Relaxed structures from a DFT study of the reaction Si-C + HCl → Si-Cl + H-C of one molecule with one Si-C bond in hydrogenated amorphous silicon carbonitride (SiCN:H) with 39% H (modelled as Si36N22C28H54)

They can include metastable forms, forms that only their symmetry keeps from distorting, and reference structures, such as a clean host or a free molecule. Many lattices were held, and may come from another functional. Learned potentials proposed many of the starting structures, and made any amorphous part.

A cell of the film with the gas or its products, at a minimum along the reaction's path (28 C, 1 Cl, 55 H, 22 N and 36 Si atoms), relaxed in r2SCAN+rVV10:
142
Lattice="11.2505 -0.0813 -0.3651 -0.0861 11.3931 0.3412 -0.3669 0.3356 11.7494" pbc="T T T"
Si 7.646 0.08 -0.029
H 9.223 2.784 0.051
C 9.491 3.849 0.08
H 9.011 11.216 0.061
Cl 3.689 0.599 0.192
Si 10.994 7.977 0.154
H 0.182 5.823 0.33
Si 4.035 6.275 0.381
Si 2.555 8.615 0.418
Si 5.505 8.913 0.463
H 9.334 9.573 0.506
N 9.501 8.59 0.705
N 1.019 9.21 0.912
Si 8.184 7.477 0.97
H 9.573 4.149 1.125
N 0 6.417 1.139
N 2.63 7.024 1.075
H 6.062 5.106 1.286
N 3.985 9.284 1.251
C 5.213 5.63 1.74
C 6.646 8.28 1.748
C 7.315 0.057 1.776
H 6.36 0.586 1.901
H 9.707 6.176 2.054
Si 1.361 6.627 2.18
H 8.07 0.628 2.326
H 4.629 4.875 2.285
N 8.774 6.519 2.3
Si 0.95 9.493 2.602
H 9.297 9.387 2.74
H -0.029 10.571 2.828
Si 5.78 7.008 2.905
Si 7.033 9.746 2.92
H 10.997 4.52 2.988
Si 3.962 9.201 3.023
N 0.571 7.898 3.154
H 2.14 1.037 3.27
N 2.126 5.614 3.315
H 4.233 2.925 3.4
N 2.431 9.845 3.441
H 9.807 1.008 3.614
H 9.39 4.107 3.569
N 4.237 7.546 3.621
C 8.671 9.223 3.636
H 1.786 4.728 3.683
C 10.453 4.122 3.846
Si 8.638 7.333 3.856
C 5.416 10.039 3.873
H 10.764 3.086 3.992
H 5.288 11.122 3.987
N 6.967 6.945 4.202
C 1.942 0.859 4.332
H 5.362 1.998 4.418
C 4.501 2.68 4.437
H 0.934 1.24 4.53
Si 3.089 6.538 4.46
C 9.457 0.596 4.567
H 6.112 4.859 4.607
H 8.411 0.896 4.706
Si 0.373 7.932 4.863
H 5.413 9.595 4.877
Si 9.585 10.127 4.953
Si 1.855 10.457 4.974
H 6.637 6.782 5.147
C 10.062 6.929 5.121
Si 3.046 1.943 5.314
H 10.037 1.073 5.369
Si 5.022 4.226 5.362
Si 10.529 5.137 5.41
N 1.969 7.455 5.441
C 0.145 9.765 5.354
N 1.953 3.24 5.556
N 3.69 5.356 5.577
H 1.027 2.893 5.792
H 8.288 4.483 6.121
Si 2.335 4.616 6.481
H 7.938 9.156 6.511
C 9.289 4.413 6.569
C 9.012 9.396 6.583
H 9.507 3.345 6.732
N 0.763 5.231 6.692
C 2.476 10.004 6.683
H 6.449 2.921 6.836
N 3.607 1.377 6.895
Si 9.939 7.769 6.852
C 5.638 3.642 7.04
Si 2.172 8.09 7.031
H 5.07 10.643 7.003
H 6.823 6.032 7.084
Si 0.657 9.949 7.171
H 0.695 5.955 7.415
Si 3.736 11.033 7.538
H 8.931 0.475 7.554
H 4.306 7.528 7.695
C 0.475 8.176 7.832
Si 4.235 2.756 7.871
H 6.23 8.435 7.961
C 3.05 4.218 8.129
Si 6.394 5.004 8.088
Si 9.317 10.46 8.064
N 9.085 6.95 8.165
Si 9.29 5.204 8.251
C 3.371 7.499 8.272
H 1.336 1.729 8.629
H 6.448 11.224 8.601
H 2.18 3.879 8.706
C -0.087 10.59 8.74
H 10.579 4.883 8.94
N 5.968 8.63 8.928
H 7.97 3.393 9.129
C 7.846 4.487 9.138
Si 3.633 5.742 9.086
H 0.146 11.563 9.147
N 5.371 5.837 9.208
H 5.669 1.449 9.279
N 3.667 10.64 9.269
C 4.709 1.947 9.444
C 8.478 9.678 9.501
Si 6.701 10.097 9.53
C 1.69 1.565 9.65
Si 0.479 8.915 9.556
Si 8.914 7.857 9.679
Si 3.539 8.828 9.655
Si 3.357 0.735 9.838
Si 5.946 7.26 10.045
H 1.822 2.536 10.14
H 0.941 1.034 10.244
N 10.572 8.069 10.216
H 4.838 2.674 10.252
H 8.994 10.154 10.339
N 1.988 8.929 10.439
C 3.035 5.403 10.84
Si 7.751 5.062 10.913
H 1.937 5.384 10.893
C 7.655 6.981 10.908
H 5.271 11.267 10.93
H 3.373 4.371 11.02
H 7.064 1.758 11.117
C 4.555 7.94 11.053
C 6.067 10.577 11.219
H 10.103 4.279 11.352
H 6.5 4.547 11.53

A cell of the film after the reaction (28 C, 1 Cl, 55 H, 22 N and 36 Si atoms), relaxed in r2SCAN+rVV10:
142
Lattice="11.2505 -0.0813 -0.3651 -0.0861 11.3931 0.3412 -0.3669 0.3356 11.7494" pbc="T T T"
Si 7.647 0.082 -0.041
H 9.229 2.782 0.048
C 9.5 3.846 0.072
Cl 3.71 0.608 0.203
Si 10.993 7.977 0.154
H 0.181 5.823 0.332
Si 4.033 6.275 0.381
Si 2.553 8.614 0.416
Si 5.503 8.914 0.461
H 9.333 9.572 0.501
N 9.5 8.59 0.704
N 1.018 9.21 0.911
Si 8.183 7.477 0.969
H 9.591 4.148 1.116
N -0.001 6.417 1.14
N 2.629 7.025 1.075
N 3.982 9.285 1.247
H 6.061 5.109 1.289
C 5.212 5.634 1.742
C 6.646 8.283 1.746
C 7.358 0.06 1.773
H 6.435 0.634 1.934
H 9.704 6.175 2.053
Si 1.361 6.628 2.18
H 8.159 0.591 2.296
H 4.628 4.878 2.288
N 8.772 6.519 2.3
Si 0.948 9.494 2.601
H 9.298 9.384 2.742
H -0.034 10.569 2.83
Si 5.779 7.013 2.905
Si 7.039 9.751 2.914
H 11.002 4.516 2.989
Si 3.96 9.207 3.019
N 0.57 7.9 3.153
H 2.112 1.046 3.276
N 2.127 5.616 3.316
H 4.23 2.923 3.401
N 2.429 9.85 3.44
H 9.816 1.014 3.627
H 9.39 4.111 3.565
N 4.237 7.554 3.623
C 8.67 9.22 3.637
H 1.789 4.73 3.684
C 10.452 4.122 3.845
Si 8.636 7.332 3.856
C 5.416 10.053 3.856
H 10.758 3.084 3.994
H 5.285 11.137 3.96
N 6.965 6.945 4.202
C 1.931 0.86 4.34
H 5.356 1.996 4.422
C 4.496 2.679 4.438
Si 3.089 6.542 4.46
C 9.456 0.596 4.574
H 0.924 1.234 4.556
H 6.111 4.856 4.607
H 8.408 0.896 4.703
Si 0.371 7.932 4.863
H 5.417 9.622 4.865
Si 9.583 10.126 4.954
Si 1.852 10.458 4.974
H 6.634 6.784 5.147
C 10.06 6.928 5.12
Si 3.039 1.945 5.315
H 10.028 1.068 5.384
Si 5.02 4.226 5.362
Si 10.528 5.137 5.409
N 1.968 7.457 5.44
C 0.143 9.765 5.354
N 1.951 3.245 5.553
N 3.69 5.359 5.578
H 1.023 2.901 5.787
H 8.287 4.481 6.118
Si 2.333 4.619 6.479
H 7.936 9.155 6.511
C 9.289 4.411 6.568
C 9.01 9.395 6.583
H 9.507 3.344 6.729
N 0.762 5.237 6.688
C 2.473 10.004 6.684
H 6.442 2.918 6.838
N 3.597 1.378 6.898
Si 9.937 7.768 6.851
C 5.632 3.641 7.041
Si 2.17 8.09 7.032
H 5.066 10.65 7.002
H 6.819 6.03 7.086
Si 0.655 9.949 7.171
H 0.693 5.961 7.411
Si 3.732 11.036 7.54
H 8.93 0.473 7.557
H 4.302 7.526 7.691
C 0.473 8.175 7.831
Si 4.228 2.757 7.872
H 6.238 8.428 7.961
C 3.043 4.218 8.13
Si 6.39 5.002 8.089
Si 9.315 10.458 8.065
Si 9.289 5.201 8.249
N 9.084 6.947 8.164
C 3.369 7.498 8.271
H 6.449 11.219 8.597
H 1.331 1.708 8.651
H 2.171 3.88 8.704
C -0.089 10.588 8.741
H 10.578 4.881 8.938
N 5.969 8.625 8.927
H 7.967 3.391 9.128
C 7.844 4.485 9.138
Si 3.629 5.741 9.087
N 5.368 5.833 9.21
H 0.142 11.56 9.15
H 5.664 1.445 9.266
N 3.666 10.64 9.272
C 4.709 1.947 9.442
C 8.477 9.674 9.5
Si 6.701 10.092 9.528
Si 0.476 8.912 9.555
C 1.689 1.553 9.671
Si 8.912 7.854 9.678
Si 3.537 8.827 9.654
Si 3.361 0.734 9.848
Si 5.945 7.257 10.045
H 1.817 2.528 10.155
N 10.57 8.067 10.216
H 0.947 1.021 10.272
H 4.848 2.671 10.251
H 8.993 10.15 10.338
N 1.986 8.925 10.437
C 3.032 5.402 10.841
Si 7.753 5.059 10.914
H 1.935 5.382 10.896
C 7.654 6.978 10.908
H 5.272 11.267 10.922
H 3.373 4.371 11.02
H 7.051 1.761 11.114
C 4.554 7.939 11.052
C 6.066 10.577 11.215
H 10.109 4.272 11.336
H 6.507 4.54 11.537
H 8.643 11.558 11.774

A cell of the film with the gas or its products, at a minimum along the reaction's path (28 C, 1 Cl, 55 H, 22 N and 36 Si atoms), relaxed in r2SCAN+rVV10:
142
Lattice="11.5693 0.2679 -0.4327 0.2692 11.4984 0.0281 -0.4302 0.0328 11.6362" pbc="T T T"
H 5.542 7.925 -0.004
C 7.848 11.038 0.116
Si 8.796 0.95 0.325
H 8.284 3.367 0.33
C 5.331 6.899 0.318
N 4.949 2.957 0.396
H 0.374 3.427 0.583
H 0.482 5.316 0.654
H 11.387 8.428 0.728
H 3.537 9.701 0.706
C 0.166 2.381 0.792
C 8.001 2.553 1.016
Si 3.397 3.644 0.955
H 6.115 6.601 1.021
Si 3.641 6.764 1.085
C 0.704 8.807 1.134
H 4.755 10.787 1.083
C 5.028 0.219 1.246
Si 1.747 1.474 1.2
H 11 2.669 1.162
Si 0.328 10.637 1.202
C 10.148 0.255 1.563
Si 6.261 3.039 1.572
Si 6.954 10.98 1.818
H 10.687 1.152 1.901
H 8.553 2.78 1.947
N 1.765 11.384 1.852
H 6.412 4.472 1.95
C 3.344 5.165 1.966
C 2.888 2.369 2.28
H 4.032 8.882 2.319
H 11.537 6.819 2.441
C 3.437 7.979 2.505
Si 4.29 1.204 2.617
H 4.263 5.022 2.562
Si 1.624 8.394 2.719
N 6.245 9.731 2.852
N 7.764 0.306 2.971
N 5.7 2.166 2.989
H 6.831 8.936 3.111
Si 9.664 11.215 3.235
H 9.625 9.728 3.31
Si 2.097 5.425 3.436
C 0.888 6.837 3.392
Si 2.091 11.275 3.532
H 5.607 6.699 3.663
N 1.428 9.721 3.83
Si 2.067 2.599 3.918
N 1.123 4.051 3.916
C 3.895 11.525 3.949
Si 6.853 1.367 4.006
Si 4.274 7.26 4.048
N 1.017 1.205 4.149
H 7.277 3.531 4.312
Si 5.316 10.315 4.254
H 0.624 6.968 4.451
N 7.714 2.68 4.667
H 10.754 5.668 4.686
N 3.319 5.851 4.657
H 1.142 9.437 4.754
N 10.508 11.677 4.806
Si 11.35 1.529 4.91
N 10.48 3.034 4.918
H 5.429 4.348 4.984
C 5.886 0.309 5.175
C 4.723 8.736 5.183
Si -0.037 4.161 5.252
H 9.531 8.578 5.273
H 8.547 5.518 5.405
Si 4.141 1 5.479
C 3.207 2.712 5.455
Si 4.044 4.469 5.508
Si 8.939 3.09 5.795
H 3.846 9.031 5.777
H 5.49 8.398 5.897
H 8.322 9.691 5.934
C 9.316 9.26 6.102
H 6.759 11.651 6.105
H 1.508 10.089 6.243
Si 10.633 10.576 6.243
C 8.608 4.86 6.279
H 0.772 8.466 6.326
N 0.92 4.156 6.7
N 0.713 1.392 6.812
H 7.646 4.917 6.802
H 1.478 5.003 6.827
C 0.771 9.47 6.775
Si 1.882 2.72 6.887
N 3.797 0.229 6.973
H 9.374 5.26 6.952
H 9.277 8.665 7.021
H 4.501 10.805 7.038
N 4.052 4.882 7.188
N 8.57 2.152 7.264
H 4.186 5.856 7.441
H 7.733 2.67 7.567
C 10.604 11.452 7.927
H 7.147 10.993 7.972
H 5.501 2.886 8.086
H 2.862 8.588 8.326
Si 0.306 0.786 8.367
Si 8.794 0.893 8.44
Si 4.278 3.686 8.411
Si 1.644 9.449 8.424
Si 3.273 0.721 8.519
C 2.792 2.559 8.502
N 7.734 11.3 8.742
H 0.616 5.954 8.754
H 11.118 4.934 8.902
C 2.027 11.209 8.909
H 9.245 8.566 9.19
H 5.555 1.046 9.341
H 10.795 6.64 9.318
N 0.166 2.109 9.55
Si 10.881 10.3 9.451
C 0.011 5.623 9.602
H 4.536 4.402 9.684
N 0.592 8.829 9.689
C 4.647 0.64 9.793
Cl 7.574 5.254 9.806
H 6.627 9.24 9.849
C 9.376 9.317 9.984
H 5.139 11.078 10.02
Si 1.76 2.634 10.074
H 8.508 2.606 10.122
H 6.398 4.83 10.123
Si 7.748 10.188 10.116
C 8.976 1.613 10.205
Si 10.777 1.774 10.463
H 3.552 9.392 10.652
Si 1.887 11.206 10.74
H 9.629 8.754 10.889
N 1.981 4.012 11.137
Si 1.017 5.464 11.149
H 4.96 6.286 11.072
C 0.026 11.229 11.106
C 2.293 1.317 11.276
Si 1.339 8.459 11.25
C 2.733 9.663 11.329
H 6.594 11.631 11.284
Si 4.13 1.335 11.454
N 1.973 6.87 11.459

A cell of the film after the reaction (28 C, 1 Cl, 55 H, 22 N and 36 Si atoms), relaxed in r2SCAN+rVV10:
142
Lattice="11.5693 0.2679 -0.4327 0.2692 11.4984 0.0281 -0.4302 0.0328 11.6362" pbc="T T T"
Si 4.788 1.67 -0.061
H 5.559 7.903 -0.053
C 7.983 11.109 0.227
Si 8.865 1.098 0.375
H 8.273 3.498 0.352
H 0.501 3.534 0.546
H 0.489 5.381 0.454
C 5.377 6.95 0.455
N 5.013 3.264 0.632
C 0.33 2.481 0.747
H 3.672 9.823 0.704
H 11.426 8.579 0.79
Si 3.412 3.833 1.029
H 4.903 11.031 0.956
Si 1.908 1.563 1.129
C 8.056 2.707 1.09
C 5.194 0.427 1.219
H 11.223 2.725 1.166
H 6.131 6.838 1.24
Si 3.659 6.892 1.169
C 0.754 8.94 1.202
Si 0.406 10.775 1.215
C 10.227 0.408 1.608
Si 6.356 3.247 1.763
N 1.859 11.511 1.827
Si 7.055 11.124 1.899
H 10.765 1.299 1.961
H 8.686 2.963 1.962
C 3.28 5.319 2.053
H 6.58 4.639 2.235
C 2.936 2.491 2.278
H 4.037 9.034 2.378
H 11.509 7.003 2.494
Si 4.373 1.356 2.608
C 3.449 8.129 2.571
H 4.192 5.132 2.651
Si 1.647 8.537 2.808
N 6.299 9.888 2.904
N 7.824 0.449 3.088
N 5.755 2.288 3.102
H 6.846 9.054 3.117
H 9.676 9.842 3.276
Si 9.718 11.337 3.267
Si 2.051 5.579 3.506
C 0.854 6.997 3.469
Si 2.174 11.412 3.505
H 5.583 6.795 3.708
C 3.709 0.14 3.82
Si 2.071 2.728 3.897
N 1.103 4.168 3.942
N 1.529 9.875 3.937
N 1.057 1.308 4.148
Si 6.882 1.487 4.142
Si 4.272 7.396 4.111
Si 5.348 10.429 4.307
H 7.285 3.677 4.442
H 0.637 9.928 4.424
H 0.582 7.131 4.525
N 3.284 6.009 4.707
N 7.714 2.823 4.798
H 10.776 5.736 4.806
N 10.602 11.713 4.823
Si 11.395 1.599 4.926
N 10.495 3.089 4.962
H 5.42 4.543 5.042
C 4.772 8.853 5.224
C 5.865 0.431 5.295
Si -0.018 4.221 5.319
H 9.228 8.818 5.292
Si 4.096 1.103 5.387
C 3.229 2.843 5.397
Si 4.014 4.615 5.523
H 8.632 5.615 5.728
Si 8.983 3.146 5.898
H 5.576 8.521 5.899
H 3.95 9.189 5.87
H 8.168 10.102 5.886
H 1.209 9.21 6.007
C 9.078 9.533 6.109
H 6.382 0.251 6.243
Si 10.588 10.627 6.29
H 2.618 11.467 6.295
C 8.739 4.881 6.534
N 3.298 0.172 6.576
N 0.966 4.174 6.746
N 0.742 1.451 6.817
Si 1.965 2.754 6.875
H 1.51 5.026 6.891
H 0.144 8.188 6.943
C 0.537 9.217 6.869
H 8.913 8.95 7.022
H 7.817 4.9 7.128
N 8.544 2.068 7.249
N 3.927 4.958 7.206
H 9.562 5.206 7.18
H 7.563 2.369 7.352
H 3.993 5.921 7.518
H 5.541 3.017 7.637
C 10.652 11.514 7.969
H 7.657 10.682 8.053
Si 3.237 0.522 8.254
Si 4.382 3.691 8.3
H 2.824 8.578 8.273
Si 0.341 0.841 8.367
Si 1.601 9.425 8.403
Si 8.86 0.931 8.521
C 2.952 2.475 8.452
H 4.641 10.008 8.541
H 5.853 11.304 8.522
H 1.011 6.179 8.684
C 4.898 11.002 8.931
C 1.99 11.199 8.855
N 7.9 11.251 8.865
H -0.051 4.801 9.04
H 11.05 6.728 9.076
H 9.367 8.661 9.226
C 0.316 5.76 9.42
N 0.302 2.176 9.546
H 4.752 4.383 9.548
Si 10.972 10.378 9.508
N 0.646 8.88 9.766
Si 1.931 2.69 10.025
H 5.007 10.919 10.012
Cl 5.77 1.91 10.067
H 8.623 2.734 10.144
H 6.804 9.212 10.074
C 9.522 9.341 10.08
C 9.073 1.735 10.246
Si 7.904 10.19 10.286
Si 10.891 1.874 10.458
H 3.598 9.39 10.659
Si 2.028 11.276 10.695
H 9.84 8.699 10.905
N 2.11 4.101 11.106
Si 1.14 5.561 11.061
C 0.148 11.34 11.116
C 2.549 1.392 11.2
Si 1.399 8.562 11.322
C 2.821 9.738 11.348
H 6.699 11.601 11.343
H 5.086 6.176 11.362
N 2.029 6.973 11.515

A cell of the film after the gas was taken out (28 C, 54 H, 22 N and 36 Si atoms), relaxed in r2SCAN+rVV10:
140
Lattice="11.5693 0.2679 -0.4327 0.2692 11.4984 0.0281 -0.4302 0.0328 11.6362" pbc="T T T"
C 7.849 11.045 0.123
Si 8.791 0.962 0.321
H 8.244 3.375 0.286
C 5.35 6.859 0.344
N 4.934 2.963 0.402
H 0.372 3.435 0.574
H 0.447 5.338 0.581
H 11.394 8.432 0.731
H 3.539 9.715 0.714
C 0.159 2.39 0.786
C 7.988 2.572 0.996
Si 3.387 3.651 0.957
Si 3.648 6.76 1.092
H 6.116 6.847 1.126
C 0.707 8.814 1.137
H 4.76 10.795 1.086
C 5.027 0.23 1.247
Si 1.74 1.481 1.199
H 10.994 2.681 1.156
Si 0.325 10.644 1.205
C 10.143 0.267 1.562
Si 6.249 3.055 1.567
Si 6.953 10.999 1.825
H 10.685 1.161 1.901
H 8.557 2.825 1.909
H 6.404 4.488 1.945
N 1.76 11.392 1.853
C 3.332 5.167 1.976
C 2.877 2.377 2.282
H 4.037 8.885 2.321
H 11.536 6.831 2.427
C 3.441 7.983 2.506
Si 4.285 1.217 2.615
H 4.249 5.015 2.574
Si 1.628 8.401 2.721
N 6.252 9.749 2.861
N 7.763 0.336 2.974
N 5.692 2.183 2.987
H 6.844 8.96 3.125
Si 9.657 11.228 3.236
H 9.603 9.74 3.303
Si 2.087 5.432 3.443
C 0.882 6.846 3.391
Si 2.09 11.283 3.533
H 5.602 6.703 3.683
N 1.433 9.728 3.833
Si 2.058 2.607 3.92
N 1.11 4.058 3.921
C 3.893 11.537 3.949
Si 6.846 1.395 4.007
N 1.011 1.211 4.149
Si 4.269 7.269 4.056
H 7.292 3.574 4.285
Si 5.315 10.331 4.257
H 0.605 6.976 4.447
N 7.695 2.72 4.671
H 10.734 5.663 4.697
N 3.306 5.864 4.665
H 1.129 9.449 4.752
N 10.514 11.669 4.803
Si 11.347 1.526 4.913
N 10.47 3.028 4.927
H 5.417 4.363 4.992
C 5.883 0.331 5.178
C 4.718 8.751 5.186
Si -0.05 4.159 5.258
H 9.516 8.584 5.274
Si 4.135 1.013 5.48
C 3.198 2.721 5.455
Si 4.033 4.482 5.518
H 8.548 5.536 5.576
Si 8.929 3.075 5.805
H 3.84 9.05 5.777
H 5.482 8.413 5.904
H 8.32 9.713 5.933
C 9.308 9.268 6.103
H 6.755 11.669 6.108
H 1.51 10.078 6.245
Si 10.635 10.574 6.244
H 0.771 8.457 6.335
C 8.64 4.819 6.399
N 0.907 4.151 6.704
N 0.711 1.387 6.813
H 1.457 5 6.843
C 0.771 9.463 6.78
Si 1.877 2.72 6.888
N 3.787 0.234 6.969
H 7.702 4.843 6.967
H 9.261 8.674 7.022
H 4.485 10.807 7.028
H 9.442 5.165 7.061
N 8.498 2.033 7.184
N 4.038 4.886 7.198
H 7.53 2.361 7.316
H 4.16 5.858 7.463
C 10.61 11.445 7.933
H 5.468 2.841 7.973
H 7.167 10.94 7.975
H 2.866 8.591 8.328
Si 0.308 0.783 8.368
Si 8.786 0.866 8.434
Si 4.293 3.669 8.398
Si 1.646 9.449 8.428
Si 3.271 0.725 8.518
C 2.789 2.56 8.501
H 0.744 6.049 8.733
H 11.266 4.96 8.759
N 7.732 11.274 8.752
C 2.029 11.209 8.913
H 10.848 6.633 9.221
H 9.254 8.561 9.202
H 5.554 1.06 9.342
N 0.163 2.113 9.545
C 0.101 5.654 9.525
Si 10.886 10.299 9.459
H 4.636 4.333 9.672
N 0.599 8.831 9.698
C 4.647 0.65 9.793
H 6.636 9.222 9.88
C 9.384 9.311 9.998
H 5.144 11.09 10.02
Si 1.76 2.64 10.071
H 8.492 2.604 10.098
Si 7.754 10.178 10.136
C 8.972 1.617 10.191
Si 10.773 1.78 10.458
H 3.557 9.407 10.66
Si 1.886 11.211 10.743
H 9.647 8.747 10.899
N 1.979 4.019 11.134
Si 1.031 5.479 11.117
C 0.024 11.236 11.108
C 2.288 1.324 11.276
H 5.098 6.041 11.312
Si 1.349 8.466 11.258
C 2.737 9.674 11.337
H 6.592 11.627 11.283
H 5.043 7.812 11.4
Si 4.125 1.346 11.454
N 1.985 6.876 11.465
